Relaxed surfaces of ZrAs2O7 (P21/c)

Miller indices refer to the conventional cell with roughly a = 5.5 Å, b = 13.3 Å, c = 10.2 Å, beta = 121.5°. A slab's termination, or an adsorbate's site, needn't be the most stable one. Unless it was free, the lattice is the bulk crystal's, which may come from another functional.

A (12-1) slab (24 As, 84 O and 12 Zr atoms), relaxed in r2SCAN with the first 44 atoms held:
120
Lattice="8.7659 0 0 -0.0998 17.2335 0 0 0 27.6007" pbc="T T F"
O 5.148 10.877 11.484
O 7.337 2.667 11.644
O 1.379 11.084 11.729
O 1.177 7.877 11.846
O 3.568 2.873 11.888
O 2.445 15.518 12.229
As 5.977 14.998 12.726
O 5.534 13.402 12.848
O 7.704 11.434 12.937
As 7.097 6.059 13.116
O 5.524 6.816 13.054
As 0.54 11.076 13.164
As 3.818 2.255 13.411
Zr 5.704 11.425 13.417
O 7.976 0.568 13.538
O 7.55 15.082 13.48
O 0.661 3.188 13.638
O 4.969 16.024 13.564
O 2.979 0.848 13.694
Zr 7.419 2.57 13.705
O 1.863 5.671 13.722
O 5.42 2.101 13.806
O 3.346 8.167 13.795
O 6.903 4.596 13.879
Zr 1.346 7.698 13.895
O 5.786 9.42 13.906
O 8.105 7.079 13.963
O 3.697 11.477 14.036
O 0.79 9.699 14.062
O 1.116 12.419 14.121
As 4.948 8.012 14.189
Zr 2.962 16.077 14.184
As 8.126 16.425 14.437
O 3.242 3.452 14.546
As 1.668 4.208 14.485
O 0.962 16.067 14.664
O 3.132 14.099 14.753
As 2.69 12.503 14.875
O 6.221 11.983 15.372
O 5.198 7.394 15.712
O 7.589 2.391 15.755
O 7.288 16.417 15.872
O 1.428 7.601 15.957
O 3.518 16.624 16.117
O 1.355 14.663 7.394
O 3.267 6.183 7.647
O 8.457 10.145 8.093
O 4.497 1.884 8.455
O 5.63 16.615 8.49
As 0.48 14.179 8.649
O 7.567 14.473 8.656
O 6.931 7.854 8.889
O 5.679 10.143 8.899
As 3.681 5.522 9.048
As 7.297 9.479 9.095
As 5.6 0.875 9.233
O 7.289 1.363 9.222
O 7.805 3.999 9.241
O 0.628 12.572 9.177
Zr 5.715 14.754 9.343
O 3.063 3.993 9.433
O 5.345 5.491 9.445
Zr 7.289 5.946 9.549
O 0.527 6.456 9.531
O 1.935 8.83 9.456
O 3.201 11.211 9.47
O 5.463 12.755 9.496
Zr 1.115 10.723 9.708
As 4.795 11.272 9.902
O 3.694 14.918 9.86
O 2.43 0.096 10.085
Zr 3.092 2.085 10.066
As 8.097 2.617 10.146
O 0.943 2.264 10.197
O 0.901 15.019 10.169
As 1.653 7.425 10.299
O 3.105 6.509 10.455
O 8.038 9.852 10.563
As 2.414 15.738 10.571
O 4.927 0.942 10.762
O 6.279 15.412 11.134
O 7.481 5.903 11.51
O 1.285 4.365 16.091
O 2.387 12.089 16.466
O 3.838 9.325 16.838
O 0.728 0.416 17.038
As 6.252 11.764 17.03
O 5.661 3.759 17.146
As 7.113 2.843 17.302
O 7.823 8.004 17.404
O 7.765 12.482 17.432
As 0.669 7.651 17.455
Zr 5.674 8.183 17.534
O 6.336 10.171 17.516
O 4.972 12.583 17.74
As 3.871 16.229 17.699
Zr 7.551 16.778 17.893
O 6.83 1.438 18.144
O 8.238 3.812 18.069
Zr 1.477 4.322 18.052
O 3.203 14.746 18.105
O 5.465 16.29 18.13
O 3.421 4.777 18.155
O 5.703 6.275 18.167
Zr 2.951 12.747 18.258
O 0.961 6.269 18.36
O 1.476 8.905 18.378
As 3.166 9.393 18.367
O 8.038 14.929 18.424
As 1.469 0.788 18.506
As 5.085 4.746 18.552
O 3.087 0.124 18.702
O 1.835 2.414 18.711
O 1.099 13.028 18.944
As 8.186 13.322 18.952
O 4.269 8.383 19.145
O 3.036 10.887 19.11
O 0.309 0.123 19.508
O 5.499 4.084 19.954
O 7.311 12.838 20.207

A (12-1) slab (24 As, 84 O and 12 Zr atoms), relaxed in r2SCAN with the first 48 atoms held:
120
Lattice="8.7659 0 0 -0.0998 17.2335 0 0 0 28.771" pbc="T T F"
O 6.171 15.466 11.729
O 7.539 5.874 12.111
O 5.148 10.877 12.069
O 7.337 2.667 12.229
O 1.379 11.084 12.314
O 1.177 7.877 12.431
O 3.568 2.873 12.474
O 2.445 15.518 12.814
As 5.977 14.998 13.311
O 5.534 13.402 13.433
O 7.704 11.434 13.522
O 5.524 6.816 13.639
As 7.097 6.059 13.701
As 0.54 11.076 13.749
As 3.818 2.255 13.996
Zr 5.704 11.425 14.002
O 7.976 0.568 14.123
O 7.55 15.082 14.065
O 4.969 16.024 14.15
O 0.661 3.188 14.223
O 2.979 0.848 14.279
Zr 7.419 2.57 14.29
O 1.863 5.671 14.307
O 5.42 2.101 14.391
O 3.346 8.167 14.38
O 6.903 4.596 14.464
O 8.105 7.079 14.548
Zr 1.346 7.698 14.481
O 5.786 9.42 14.492
O 0.79 9.699 14.648
O 3.697 11.477 14.621
O 1.116 12.419 14.706
As 4.948 8.012 14.775
Zr 2.962 16.077 14.769
As 8.126 16.425 15.022
O 3.242 3.452 15.131
As 1.668 4.208 15.07
O 0.962 16.067 15.249
O 3.132 14.099 15.338
As 2.69 12.503 15.46
O 6.221 11.983 15.957
O 7.589 2.391 16.34
O 5.198 7.394 16.297
O 1.428 7.601 16.542
O 7.288 16.417 16.457
O 1.226 4.394 16.66
O 3.518 16.624 16.702
O 2.495 12.035 17.042
O 6.202 1.685 7.36
O 1.303 14.657 7.938
O 3.32 6.351 8.182
O 8.443 10.292 8.697
As 5.9 1.092 8.814
O 5.51 16.659 8.996
As 0.465 14.304 9.258
O 7.551 14.58 9.284
O 7.008 7.923 9.525
O 5.684 10.211 9.486
As 3.71 5.683 9.585
O 4.675 1.854 9.729
As 7.306 9.569 9.697
O 7.683 3.986 9.814
O 7.323 1.215 9.928
O 0.659 12.755 9.939
Zr 5.67 14.877 9.888
O 3.05 4.158 9.953
O 5.358 5.612 10.02
O 1.84 8.899 10.023
Zr 7.317 5.975 10.138
O 0.564 6.439 10.117
O 3.205 11.253 10.065
O 5.444 12.842 10.111
Zr 1.109 10.837 10.29
O 3.629 14.959 10.395
As 4.801 11.344 10.497
Zr 2.953 2.286 10.633
O 0.881 15.38 10.645
O 0.892 2.343 10.73
As 8.007 2.589 10.689
O 2.727 0.258 10.941
As 1.637 7.487 10.866
O 3.138 6.647 10.999
O 8.039 9.961 11.16
As 2.448 15.843 11.178
O 0.727 0.307 17.611
As 6.218 11.658 17.593
O 5.628 3.621 17.772
O 6.039 10.009 17.83
As 7.129 2.781 17.905
O 7.874 7.925 18.041
As 0.759 7.679 18.082
Zr 5.813 7.982 18.138
O 7.785 12.121 18.126
As 3.865 16.157 18.274
O 5.037 12.542 18.376
Zr 7.557 16.664 18.481
Zr 1.449 4.293 18.633
O 6.926 1.369 18.748
O 8.202 3.829 18.654
O 3.222 14.659 18.66
O 5.461 16.249 18.706
O 3.408 4.655 18.751
O 5.715 6.11 18.818
O 1.443 9.052 18.843
O 8.007 14.746 18.832
Zr 2.996 12.624 18.883
O 1.083 6.282 18.957
O 4.091 8.414 19.042
As 1.46 0.698 19.074
O 1.758 2.345 19.246
As 5.056 4.585 19.186
O 3.082 0.056 19.285
O 1.115 12.922 19.487
As 8.202 13.197 19.513
O 3.156 10.842 19.775
As 2.866 9.176 19.957
O 0.223 17.209 20.074
O 5.446 3.916 20.589
O 7.364 12.844 20.833
O 2.564 8.583 21.411

A (001) slab (16 As, 56 O and 8 Zr atoms), relaxed in r2SCAN with the first 50 atoms held:
80
Lattice="5.4785 0 0 0 13.3022 0 0 0 34.569" pbc="T T F"
O 4.374 12.478 11.745
O 0.797 2.337 11.883
O 2.693 10.342 12.087
O 4.361 5.046 12.251
As 4.264 10.833 12.323
As 1.215 2.469 13.481
O 1.117 8.256 13.553
O 2.785 2.96 13.716
O 4.681 10.965 13.921
O 1.105 0.824 14.058
O 2.237 5.776 14.108
O 0.109 3.376 14.329
Zr 3.934 4.612 14.262
As 1.132 6.93 14.56
O 5.093 6.286 14.768
O 3.164 12.937 15.418
As 1.647 0.279 15.626
O 2.67 10.027 15.857
Zr 4.323 11.263 15.924
O 1.675 7.475 16.128
O 0.542 12.427 16.078
O 3.576 4.314 16.266
O 5.472 9.611 16.47
O 1.662 1.605 16.634
As 1.565 9.12 16.705
As 3.994 4.182 17.864
O 3.896 11.697 17.935
O 0.086 3.691 18.099
O 1.982 8.988 18.304
O 3.884 5.827 18.441
O 5.016 0.875 18.491
Zr 1.235 2.039 18.645
O 2.888 3.276 18.712
As 3.911 13.023 18.943
O 2.394 0.365 19.151
O 0.465 7.016 19.801
As 4.426 6.372 20.009
O 5.449 9.927 20.24
Zr 1.624 8.69 20.307
O 3.321 7.526 20.461
O 4.454 12.478 20.511
O 0.877 2.337 20.648
O 2.773 10.342 20.853
O 4.441 5.046 21.016
As 4.344 10.833 21.088
As 1.294 2.469 22.246
O 1.197 8.256 22.318
O 2.865 2.96 22.482
O 4.761 10.965 22.686
O 1.184 0.824 22.824
O 3.701 4.256 7.206
As 3.968 4.024 8.765
O 5.472 3.44 9.281
O 3.853 11.394 9.256
O 5.191 0.608 9.605
O 2.782 3.179 9.646
O 3.928 5.677 9.566
Zr 1.202 1.954 9.957
As 3.96 12.818 10.003
O 2.537 0.427 10.149
O 0.345 7.062 11.041
As 4.332 6.272 11.098
O 3.161 7.457 11.438
O 5.388 9.86 11.539
Zr 1.523 8.648 11.645
Zr 4.035 4.654 22.924
O 0.171 3.442 23.03
O 2.398 5.845 23.131
O 5.213 6.24 23.528
As 1.227 7.03 23.471
O 3.021 12.875 24.42
As 1.598 0.484 24.566
Zr 4.356 11.349 24.612
O 2.776 10.124 24.924
O 1.63 7.625 25.003
O 0.368 12.694 24.964
O 1.705 1.908 25.313
O 0.086 9.862 25.288
As 1.59 9.278 25.804
O 1.857 9.047 27.363
